Relaxed structures from a DFT study of these cases:
- solid Co(C13H14) (C13H14 has SMILES c1c[cH-]c(CCCc2ccc[cH-]2)c1); molecular crystal, 2 formula units per primitive cell
- gaseous Co(C13H14) (C13H14 has SMILES c1c[cH-]c(CCCc2ccc[cH-]2)c1); 2 formula units per primitive cell

They can include metastable forms, forms that only their symmetry keeps from distorting, and reference structures, such as a clean host or a free molecule. Many lattices were held, and may come from another functional.

The crystal (Co(C13H14), net moment 2 μB), relaxed in rev-vdW-DF2 with the lattice free:
{"group": "Pc", "cell": {"a": 6.192, "b": 7.162, "c": 11.263, "beta": 110.72}, "sites": [["C", "2a", 0.0161, 0.3171, 0.1007], ["C", "2a", 0.1091, 0.4525, 0.2139], ["C", "2a", 0.142, 0.0053, 0.2172], ["C", "2a", 0.1648, 0.07, 0.8398], ["C", "2a", 0.3362, 0.3962, 0.3113], ["C", "2a", 0.3395, 0.0566, 0.6872], ["C", "2a", 0.3841, 0.3638, 0.4445], ["C", "2a", 0.3854, 0.1553, 0.8908], ["C", "2a", 0.4925, 0.1489, 0.7956], ["C", "2a", 0.549, 0.3681, 0.2877], ["C", "2a", 0.6129, 0.2943, 0.4979], ["C", "2a", 0.7164, 0.2992, 0.4009], ["C", "2a", 0.9462, 0.1234, 0.1348], ["Co", "2a", 0.428, 0.1227, 0.3459], ["H", "2a", 0.0413, 0.0495, 0.8876], ["H", "2a", 0.1294, 0.4079, 0.6769], ["H", "2a", 0.1465, 0.3004, 0.0552], ["H", "2a", 0.2599, 0.3756, 0.4926], ["H", "2a", 0.3714, 0.0267, 0.6], ["H", "2a", 0.4598, 0.2214, 0.9835], ["H", "2a", 0.5697, 0.3867, 0.1963], ["H", "2a", 0.6602, 0.2084, 0.8059], ["H", "2a", 0.6998, 0.2501, 0.5959], ["H", "2a", 0.8184, 0.1401, 0.1821], ["H", "2a", 0.8555, 0.048, 0.0452], ["H", "2a", 0.864, 0.3818, 0.0287], ["H", "2a", 0.8927, 0.2578, 0.414], ["H", "2a", 0.9802, 0.4689, 0.2603]]}

A free molecule (13 C, 1 Co and 14 H atoms, net moment 1 μB), relaxed in rev-vdW-DF2:
28
pbc="F F F"
H -2.702 -1.977 0.925
H -0.953 -2.205 0.815
H -2.35 0.471 1.434
H -1.706 -0.638 2.654
H -2.602 -0.307 -0.967
H -2.132 -1.956 -1.41
H 1.933 2.871 0.803
H 3.144 0.527 1.433
H 1.569 1.746 -2.667
H 2.781 -0.597 -2.032
H -0.746 2.521 1.015
H 1.223 -1.287 2
H -1.076 1.502 -2.129
H 0.902 -2.281 -1.066
C -1.76 -1.468 0.661
C -1.559 -0.277 1.62
C -1.816 -1.071 -0.828
C 1.423 1.951 1.082
C 2.071 0.702 1.422
C 1.073 0.868 -2.258
C 1.72 -0.383 -1.923
C 0.023 1.778 1.217
C 1.066 -0.243 1.735
C -0.315 0.734 -2.001
C 0.733 -1.27 -1.433
C -0.218 0.39 1.52
C -0.524 -0.553 -1.389
Co 0.799 0.451 -0.23
